Relaxed structures from a DFT study of Nb on W's site in WS2 (P63/mmc); 2H polytype, at the measured lattice

They can include metastable forms, forms that only their symmetry keeps from distorting, and reference structures, such as a clean host or a free molecule. Many lattices were held, and may come from another functional. Learned potentials proposed many of the starting structures, and made any amorphous part.

A supercell with the defect (1 Nb, 80 S and 39 W atoms, charge -1), relaxed in r2SCAN:
120
Lattice="6.306 -10.9223 0 3.153 0 12.323 -11.0355 -8.1917 0" pbc="T T T"
S -3.156 -18.204 1.514
S -4.732 -15.473 1.514
S -1.579 -15.473 1.514
S -6.308 -12.742 1.514
S -3.155 -12.742 1.514
S -0.002 -12.743 1.513
S 3.151 -12.742 1.511
S -7.885 -10.011 1.514
S -4.732 -10.011 1.514
S -1.579 -10.011 1.513
S 1.575 -10.011 1.513
S 4.727 -10.012 1.513
S -6.309 -7.281 1.514
S -3.155 -7.281 1.514
S -0.002 -7.281 1.514
S 3.151 -7.281 1.513
S -4.732 -4.551 1.513
S -1.578 -4.55 1.513
S 1.574 -4.55 1.514
S -0.002 -1.82 1.514
W -4.732 -17.293 3.08
W -1.579 -17.293 3.081
W -6.308 -14.562 3.081
W -3.155 -14.563 3.081
W -0.002 -14.563 3.08
W -7.884 -11.832 3.081
W -4.731 -11.832 3.081
W -1.578 -11.832 3.08
W 1.575 -11.832 3.079
W 4.728 -11.832 3.08
W -9.461 -9.101 3.082
W -6.308 -9.101 3.081
W -3.155 -9.101 3.08
W -0.001 -9.101 3.08
W 3.151 -9.101 3.081
W -4.732 -6.37 3.08
W -1.578 -6.37 3.081
W 1.575 -6.37 3.081
W -3.155 -3.64 3.079
W -0.002 -3.64 3.082
S -3.155 -18.203 4.648
S -4.731 -15.473 4.648
S -1.578 -15.473 4.648
S -6.308 -12.742 4.648
S -3.154 -12.742 4.647
S -0.001 -12.742 4.647
S 3.151 -12.742 4.647
S -7.884 -10.012 4.648
S -4.731 -10.011 4.648
S -1.578 -10.011 4.647
S 1.575 -10.012 4.647
S 4.728 -10.011 4.648
S -6.308 -7.281 4.648
S -3.155 -7.281 4.647
S -0.002 -7.281 4.647
S 3.151 -7.281 4.648
S 1.575 -4.55 4.648
S -4.731 -4.55 4.647
S -1.579 -4.55 4.648
S -0.002 -1.819 4.65
S -1.565 -17.285 7.675
S -3.149 -14.563 7.676
S 0.006 -14.56 7.675
S 3.159 -14.561 7.679
S -4.727 -11.833 7.676
S -1.577 -11.832 7.675
S 1.571 -11.831 7.675
S 4.701 -11.814 7.659
S -6.292 -9.099 7.675
S -3.148 -9.104 7.674
S 0.001 -9.104 7.674
S 3.15 -9.098 7.675
S 6.31 -9.103 7.68
S -4.722 -6.369 7.675
S -1.576 -6.38 7.675
S 1.58 -6.379 7.674
S 4.732 -6.372 7.676
S 0.003 -3.678 7.659
S 3.156 -3.64 7.679
S 1.614 -0.89 7.659
W -1.568 -15.468 9.242
W 1.582 -15.471 9.242
W -3.151 -12.743 9.242
W -0.002 -12.74 9.242
W 3.145 -12.738 9.242
W -4.72 -10.012 9.242
W -1.574 -10.013 9.242
W 1.575 -10.011 9.242
W 4.724 -10.005 9.242
W 7.898 -10.003 9.242
W -6.296 -7.278 9.242
W -3.149 -7.286 9.242
W 0.002 -7.287 9.242
W 3.153 -7.283 9.242
W 6.31 -7.281 9.242
W -1.575 -4.563 9.242
W 1.581 -4.563 9.242
W 4.733 -4.551 9.242
Nb 0.004 -1.82 9.242
W 3.17 -1.815 9.242
S -1.564 -17.285 10.809
S -3.148 -14.563 10.808
S 0.007 -14.56 10.809
S 3.159 -14.561 10.805
S -4.726 -11.833 10.808
S -1.576 -11.832 10.809
S 1.571 -11.83 10.81
S 4.701 -11.814 10.825
S -6.292 -9.099 10.809
S -3.147 -9.104 10.81
S 0.001 -9.104 10.81
S 3.151 -9.098 10.81
S 6.311 -9.102 10.804
S -4.722 -6.369 10.809
S -1.575 -6.38 10.81
S 1.581 -6.378 10.81
S 4.733 -6.372 10.808
S 0.004 -3.678 10.825
S 3.156 -3.64 10.804
S 1.615 -0.89 10.825
